Relaxed structures from a DFT study of Al(CH3)3 adsorbed on Al-terminated γ-TiAl(110)

They can include metastable forms and reference structures, such as a clean host or a free molecule. Learned potentials proposed many of the starting structures, and made any amorphous part.

A slab (Al49C3H9Ti36), relaxed in rev-vdW-DF2 with the first 48 atoms held:
97
Lattice="12.1905 0 0 -4.0635 11.2331 0 0 0 25" pbc="T T F"
Al 0 1.404 6
Al 4.064 1.404 6
Al 8.127 1.404 6
Al 0 4.212 6
Al 4.064 4.212 6
Al 8.127 4.212 6
Al 0 7.021 6
Al 4.064 7.021 6
Al 8.127 7.021 6
Al 0 9.829 6
Al 4.064 9.829 6
Al 8.127 9.829 6
Ti 2.032 0 7.404
Ti 6.095 0 7.404
Ti 10.159 0 7.404
Ti 2.032 2.808 7.404
Ti 6.095 2.808 7.404
Ti 10.159 2.808 7.404
Ti -2.032 5.617 7.404
Ti 2.032 5.617 7.404
Ti 6.095 5.617 7.404
Ti -2.032 8.425 7.404
Ti 2.032 8.425 7.404
Ti 6.095 8.425 7.404
Al 0 1.404 8.808
Al 4.064 1.404 8.808
Al 8.127 1.404 8.808
Al 0 4.212 8.808
Al 4.064 4.212 8.808
Al 8.127 4.212 8.808
Al 0 7.021 8.808
Al 4.064 7.021 8.808
Al 8.127 7.021 8.808
Al 0 9.829 8.808
Al 4.064 9.829 8.808
Al 8.127 9.829 8.808
Ti 2.032 0 10.212
Ti 6.095 0 10.212
Ti 10.159 0 10.212
Ti 2.032 2.808 10.212
Ti 6.095 2.808 10.212
Ti 10.159 2.808 10.212
Ti -2.032 5.617 10.212
Ti 2.032 5.617 10.212
Ti 6.095 5.617 10.212
Ti -2.032 8.425 10.212
Ti 2.032 8.425 10.212
Ti 6.095 8.425 10.212
Al 0.002 1.401 11.632
Al 4.062 1.403 11.632
Al 8.127 1.407 11.606
Al 0.001 4.206 11.633
Al 4.06 4.207 11.636
Al 8.129 4.229 11.615
Al -0.005 7.022 11.628
Al 4.059 7.017 11.632
Al 8.135 7.034 11.625
Al 4.061 9.808 11.617
Al -0.005 9.838 11.667
Al 8.136 9.84 11.67
Ti 6.143 2.825 13.017
Ti 10.112 2.822 13.015
Ti -2.037 5.638 13.024
Ti 2.029 5.595 13.046
Ti 6.103 5.627 13.03
Ti 2.019 8.418 13.044
Ti 6.101 8.427 13.046
Ti 2.09 11.225 13.009
Ti 6.034 11.224 13.008
Ti 2.036 0.014 13.104
Ti 2.031 2.788 13.069
Ti -2.021 8.455 13.101
Al -0.134 1.442 14.314
Al 4.197 1.445 14.314
Al -0.03 4.2 14.346
Al 8.128 4.228 14.348
Al -0.011 6.99 14.34
Al 8.139 7.009 14.334
Al 8.127 1.402 14.356
Al 4.093 4.21 14.351
Al 4.062 7.02 14.358
Al 4.057 9.815 14.378
Al 0.118 9.845 14.725
Al 8.004 9.851 14.724
Al 2.032 0.453 15.639
C 0.382 9.686 16.717
C 7.756 9.679 16.718
H 1.229 8.998 16.877
H 6.907 8.994 16.878
H 8.634 9.246 17.226
H -0.495 9.261 17.233
H 0.638 10.641 17.204
H 7.508 10.632 17.212
C 2.035 0.86 17.565
H 2.931 1.438 17.837
H 1.15 1.456 17.836
H -2.038 11.174 18.169

A slab (Al49C3H9Ti36), relaxed in rev-vdW-DF2 with the first 48 atoms held:
97
Lattice="12.1905 0 0 -4.0635 11.2331 0 0 0 25" pbc="T T F"
Al 0 1.404 6
Al 4.064 1.404 6
Al 8.127 1.404 6
Al 0 4.212 6
Al 4.064 4.212 6
Al 8.127 4.212 6
Al 0 7.021 6
Al 4.064 7.021 6
Al 8.127 7.021 6
Al 0 9.829 6
Al 4.064 9.829 6
Al 8.127 9.829 6
Ti 2.032 0 7.404
Ti 6.095 0 7.404
Ti 10.159 0 7.404
Ti 2.032 2.808 7.404
Ti 6.095 2.808 7.404
Ti 10.159 2.808 7.404
Ti -2.032 5.617 7.404
Ti 2.032 5.617 7.404
Ti 6.095 5.617 7.404
Ti -2.032 8.425 7.404
Ti 2.032 8.425 7.404
Ti 6.095 8.425 7.404
Al 0 1.404 8.808
Al 4.064 1.404 8.808
Al 8.127 1.404 8.808
Al 0 4.212 8.808
Al 4.064 4.212 8.808
Al 8.127 4.212 8.808
Al 0 7.021 8.808
Al 4.064 7.021 8.808
Al 8.127 7.021 8.808
Al 0 9.829 8.808
Al 4.064 9.829 8.808
Al 8.127 9.829 8.808
Ti 2.032 0 10.212
Ti 6.095 0 10.212
Ti 10.159 0 10.212
Ti 2.032 2.808 10.212
Ti 6.095 2.808 10.212
Ti 10.159 2.808 10.212
Ti -2.032 5.617 10.212
Ti 2.032 5.617 10.212
Ti 6.095 5.617 10.212
Ti -2.032 8.425 10.212
Ti 2.032 8.425 10.212
Ti 6.095 8.425 10.212
Al 0.012 1.411 11.64
Al 4.053 1.41 11.64
Al 0.003 4.21 11.63
Al 4.063 4.209 11.63
Al 8.125 4.198 11.641
Al -0.001 7.019 11.631
Al 4.069 7.03 11.631
Al 8.123 7.014 11.633
Al -0.004 9.828 11.625
Al 4.065 9.847 11.648
Al 8.13 9.828 11.627
Al 8.127 1.396 11.659
Ti 2.031 0.004 13.031
Ti 2.043 5.631 13.011
Ti 6.096 5.609 13.045
Ti 10.146 5.601 13.045
Ti -2.038 8.412 13.025
Ti 2.038 8.438 13.039
Ti 6.094 8.437 13.044
Ti 6.024 0.015 13.092
Ti 10.228 0.016 13.093
Ti 2.034 2.809 13.083
Ti 6.073 2.789 13.076
Ti 10.18 2.79 13.076
Al 0.004 4.233 14.333
Al 4.065 4.229 14.337
Al 0.001 7.01 14.345
Al -0.022 9.796 14.342
Al 8.149 9.802 14.346
Al 8.126 1.392 14.387
Al 8.122 4.193 14.37
Al 4.064 7.029 14.355
Al 8.125 7.01 14.354
Al 4.064 9.853 14.36
Al 0.017 1.409 14.559
Al 4.049 1.401 14.562
Al 2.036 2.45 15.963
H 11.525 1.06 16.632
H 4.739 1.096 16.673
C 3.642 1.216 16.765
C 0.415 1.261 16.777
H 3.239 0.218 16.99
H 0.859 0.298 17.075
H 2.991 4.604 17.106
H 1.231 4.692 17.063
C 2.075 3.998 17.217
H 0.408 1.94 17.648
H 3.557 1.845 17.669
H 2.035 3.657 18.268

A slab (Al49C3H9Ti36), relaxed in rev-vdW-DF2 with the first 48 atoms held:
97
Lattice="12.1905 0 0 -4.0635 11.2331 0 0 0 25" pbc="T T F"
Al 0 1.404 6
Al 4.064 1.404 6
Al 8.127 1.404 6
Al 0 4.212 6
Al 4.064 4.212 6
Al 8.127 4.212 6
Al 0 7.021 6
Al 4.064 7.021 6
Al 8.127 7.021 6
Al 0 9.829 6
Al 4.064 9.829 6
Al 8.127 9.829 6
Ti 2.032 0 7.404
Ti 6.095 0 7.404
Ti 10.159 0 7.404
Ti 2.032 2.808 7.404
Ti 6.095 2.808 7.404
Ti 10.159 2.808 7.404
Ti -2.032 5.617 7.404
Ti 2.032 5.617 7.404
Ti 6.095 5.617 7.404
Ti -2.032 8.425 7.404
Ti 2.032 8.425 7.404
Ti 6.095 8.425 7.404
Al 0 1.404 8.808
Al 4.064 1.404 8.808
Al 8.127 1.404 8.808
Al 0 4.212 8.808
Al 4.064 4.212 8.808
Al 8.127 4.212 8.808
Al 0 7.021 8.808
Al 4.064 7.021 8.808
Al 8.127 7.021 8.808
Al 0 9.829 8.808
Al 4.064 9.829 8.808
Al 8.127 9.829 8.808
Ti 2.032 0 10.212
Ti 6.095 0 10.212
Ti 10.159 0 10.212
Ti 2.032 2.808 10.212
Ti 6.095 2.808 10.212
Ti 10.159 2.808 10.212
Ti -2.032 5.617 10.212
Ti 2.032 5.617 10.212
Ti 6.095 5.617 10.212
Ti -2.032 8.425 10.212
Ti 2.032 8.425 10.212
Ti 6.095 8.425 10.212
Al 0.003 1.411 11.636
Al 4.059 1.397 11.622
Al 8.127 1.411 11.636
Al 0.01 4.222 11.644
Al 4.058 4.215 11.638
Al 8.12 4.212 11.64
Al 0.009 7.012 11.644
Al 4.059 7.018 11.638
Al 8.12 7.021 11.64
Al -0.001 9.818 11.636
Al 4.065 9.837 11.622
Al 8.125 9.825 11.635
Ti 10.174 0.01 13.038
Ti 2.041 2.812 13.045
Ti 2.045 8.42 13.043
Ti -2.043 11.226 13.037
Ti 2.028 11.23 13.028
Ti 6.068 2.808 13.054
Ti 10.165 2.822 13.058
Ti 2.101 5.616 13.127
Ti 6.082 5.616 13.052
Ti 10.136 5.616 13.07
Ti -2.032 8.41 13.058
Ti 6.072 8.426 13.055
Al 4.059 1.365 14.326
Al 4.067 9.87 14.325
Al 0.008 1.412 14.367
Al 8.12 1.414 14.352
Al 0.01 4.222 14.358
Al 8.097 4.209 14.379
Al 0.01 7.015 14.358
Al 8.096 7.02 14.38
Al 0.002 9.814 14.36
Al 8.119 9.824 14.36
Al 4.122 4.165 14.526
Al 4.123 7.068 14.524
Al 2.546 5.617 16.012
H 4.858 3.601 16.627
H 4.844 7.644 16.623
C 3.833 4 16.733
C 3.823 7.235 16.734
H 3.168 3.143 16.921
H 3.152 8.088 16.922
H 0.505 4.716 17.355
C 1.154 5.605 17.419
H 0.496 6.489 17.365
H 3.9 4.588 17.664
H 3.9 6.65 17.667
H 1.621 5.601 18.42

A slab (Al49C3H9Ti36), relaxed in rev-vdW-DF2 with the first 48 atoms held:
97
Lattice="12.1905 0 0 -4.0635 11.2331 0 0 0 25" pbc="T T F"
Al 0 1.404 6
Al 4.064 1.404 6
Al 8.127 1.404 6
Al 0 4.212 6
Al 4.064 4.212 6
Al 8.127 4.212 6
Al 0 7.021 6
Al 4.064 7.021 6
Al 8.127 7.021 6
Al 0 9.829 6
Al 4.064 9.829 6
Al 8.127 9.829 6
Ti 2.032 0 7.404
Ti 6.095 0 7.404
Ti 10.159 0 7.404
Ti 2.032 2.808 7.404
Ti 6.095 2.808 7.404
Ti 10.159 2.808 7.404
Ti -2.032 5.617 7.404
Ti 2.032 5.617 7.404
Ti 6.095 5.617 7.404
Ti -2.032 8.425 7.404
Ti 2.032 8.425 7.404
Ti 6.095 8.425 7.404
Al 0 1.404 8.808
Al 4.064 1.404 8.808
Al 8.127 1.404 8.808
Al 0 4.212 8.808
Al 4.064 4.212 8.808
Al 8.127 4.212 8.808
Al 0 7.021 8.808
Al 4.064 7.021 8.808
Al 8.127 7.021 8.808
Al 0 9.829 8.808
Al 4.064 9.829 8.808
Al 8.127 9.829 8.808
Ti 2.032 0 10.212
Ti 6.095 0 10.212
Ti 10.159 0 10.212
Ti 2.032 2.808 10.212
Ti 6.095 2.808 10.212
Ti 10.159 2.808 10.212
Ti -2.032 5.617 10.212
Ti 2.032 5.617 10.212
Ti 6.095 5.617 10.212
Ti -2.032 8.425 10.212
Ti 2.032 8.425 10.212
Ti 6.095 8.425 10.212
Al -0.001 1.402 11.633
Al 4.063 1.407 11.606
Al 8.129 1.401 11.632
Al -0.003 4.207 11.636
Al 4.065 4.228 11.615
Al 8.129 4.205 11.634
Al -0.004 7.017 11.632
Al 4.072 7.034 11.625
Al 8.123 7.022 11.628
Al -0.003 9.808 11.618
Al 4.072 9.839 11.67
Al 8.122 9.837 11.668
Ti 2.079 2.824 13.017
Ti 6.047 2.822 13.015
Ti 2.039 5.627 13.03
Ti 6.09 5.638 13.024
Ti 10.157 5.595 13.047
Ti -2.046 8.418 13.046
Ti 2.037 8.427 13.047
Ti -1.974 11.224 13.011
Ti 1.971 11.224 13.009
Ti 10.161 0.013 13.103
Ti 10.159 2.787 13.07
Ti 6.106 8.455 13.1
Al 0.135 1.442 14.316
Al 7.991 1.443 14.314
Al 4.064 4.228 14.348
Al 8.097 4.2 14.345
Al 4.076 7.008 14.334
Al 8.116 6.99 14.34
Al 4.064 1.402 14.356
Al 0.03 4.209 14.351
Al -0.001 7.02 14.359
Al -0.006 9.815 14.379
Al 3.946 9.85 14.724
Al 8.248 9.845 14.728
Al 10.158 0.458 15.639
C 3.702 9.678 16.718
C 8.494 9.674 16.722
H -2.85 8.986 16.882
H 2.856 8.989 16.879
H 4.582 9.249 17.224
H 7.614 9.243 17.228
H -3.446 10.625 17.218
H 3.449 10.629 17.212
C 10.16 0.86 17.566
H 9.267 1.442 17.841
H 11.049 1.449 17.837
H 6.102 11.171 18.165
